Relaxed surfaces of AlInPd4 (P21/m)

Miller indices refer to the conventional cell with roughly a = 5.5 Å, b = 4.1 Å, c = 8.1 Å, beta = 91.0°. A slab's termination, or an adsorbate's site, needn't be the most stable one. Unless it was free, the lattice is the bulk crystal's, which may come from another functional.

A (001) slab (2 Al, 2 In and 8 Pd atoms), relaxed in RPBE:
12
Lattice="4.1619 0 0 0 5.7046 0 0 0 21.2468" pbc="T T F"
In 3.121 1.175 7.28
Pd 3.121 3.931 7.377
Pd 1.04 5.476 8.443
Pd 1.04 2.615 8.892
Al 3.121 3.95 9.852
Pd 3.121 0.949 10.124
Pd 1.04 4.756 11.122
Al 1.04 1.754 11.395
Pd 3.121 3.089 12.354
Pd 3.121 0.229 12.804
Pd 1.04 1.774 13.87
In 1.04 4.53 13.967

A (001) slab with H added as an adsorbate (4 Al, 1 H, 4 In and 16 Pd atoms), relaxed in RPBE with the first 12 atoms held:
25
Lattice="4.1619 5.7046 0 -4.1619 5.7046 0 0 0 21.2468" pbc="T T F"
In -1.04 6.879 6.03
In 3.121 6.879 6.03
Pd -1.04 3.931 6.127
Pd -1.04 9.635 6.127
Pd -3.121 5.476 7.193
Pd 1.04 5.476 7.193
Pd 1.04 2.615 7.642
Pd 1.04 8.32 7.642
Al -1.04 3.95 8.602
Al -1.04 9.655 8.602
Pd -1.04 6.654 8.874
Pd 3.121 6.654 8.874
Pd -3.122 4.745 9.876
Pd 1.041 4.745 9.876
Al 1.023 1.759 10.138
Al 1.058 7.464 10.136
Pd -1.042 3.106 11.139
Pd -1.041 8.817 11.12
Pd -1.042 5.928 11.573
Pd 3.12 5.978 11.556
Pd 1.084 1.792 12.629
H -1.015 7.418 12.65
Pd 0.994 7.498 12.629
In -3.138 4.549 12.722
In 1.055 4.548 12.722
